Relaxed structures: Al0.0625Ga0.9375As/Al0.1875Ga0.8125As on GaAs(001)

Each layer is strained to the substrate's lattice, and an alloy is one quasirandom cell.

A superlattice of the two layers (Al6As48Ga42), relaxed in r2SCAN:
96
Lattice="7.9917 0 0 0 7.9917 0 0 0 33.9234" pbc="T T T"
Al 0 0 0.707
Ga 3.996 0 0.709
Ga 0 3.996 0.704
Ga 3.996 3.996 0.707
As 1.997 0 2.119
As 5.995 0 2.119
As 1.998 3.996 2.119
As 5.994 3.996 2.119
Ga 2 1.998 3.534
Ga 5.992 1.998 3.534
Ga 2 5.994 3.534
Ga 5.992 5.994 3.534
As 0 1.998 4.945
As 3.996 1.999 4.947
As 0 5.994 4.945
As 3.996 5.993 4.947
Ga 0 0 6.359
Ga 3.996 0 6.359
Ga 0 3.996 6.358
Ga 3.996 3.996 6.359
As 1.998 0 7.772
As 5.994 0 7.772
As 1.999 3.996 7.77
As 5.993 3.996 7.77
Ga 1.998 2 9.184
Ga 5.994 2 9.184
Ga 1.998 5.992 9.184
Ga 5.994 5.992 9.184
As 0 1.997 10.598
As 3.996 1.998 10.598
As 0 5.995 10.598
As 3.996 5.994 10.598
Al 0 0 12.011
Ga 3.996 0 12.013
Ga 0 3.996 12.008
Ga 3.996 3.996 12.011
As 1.997 0 13.424
As 5.995 0 13.424
As 1.998 3.996 13.423
As 5.994 3.996 13.423
Ga 2 1.998 14.838
Ga 5.992 1.998 14.838
Ga 2 5.994 14.838
Ga 5.992 5.994 14.838
As 0 1.998 16.25
As 0 5.994 16.25
As 3.996 1.999 16.251
As 3.996 5.993 16.251
Al 0 0 17.663
Ga 3.996 0 17.666
Ga 0 3.996 17.66
Ga 3.996 3.996 17.663
As 1.998 0 19.076
As 5.994 0 19.076
As 1.999 3.996 19.076
As 5.993 3.996 19.076
Ga 2.001 1.998 20.49
Ga 5.991 1.998 20.49
Ga 2.001 5.994 20.49
Ga 5.991 5.994 20.49
As 0 1.998 21.905
As 3.996 1.999 21.908
As 0 5.994 21.905
As 3.996 5.993 21.908
Al 0 0 23.314
Ga 3.996 0 23.323
Al 0 3.996 23.314
Ga 3.996 3.996 23.323
As 1.996 0 24.732
As 5.996 0 24.732
As 1.997 3.996 24.731
As 5.995 3.996 24.731
Ga 2.002 2 26.148
Ga 5.99 2 26.148
Ga 2.002 5.992 26.148
Ga 5.99 5.992 26.148
As 0 1.997 27.561
As 3.996 1.998 27.564
As 0 5.995 27.561
As 3.996 5.994 27.564
Al 0 0 28.975
Ga 3.996 0 28.978
Ga 0 3.996 28.972
Ga 3.996 3.996 28.975
As 1.998 0 30.387
As 5.994 0 30.387
As 1.999 3.996 30.387
As 5.993 3.996 30.387
Ga 2.001 1.998 31.802
Ga 5.991 1.998 31.802
Ga 2.001 5.994 31.802
Ga 5.991 5.994 31.802
As 0 1.998 33.217
As 3.996 1.999 33.219
As 0 5.994 33.217
As 3.996 5.993 33.219
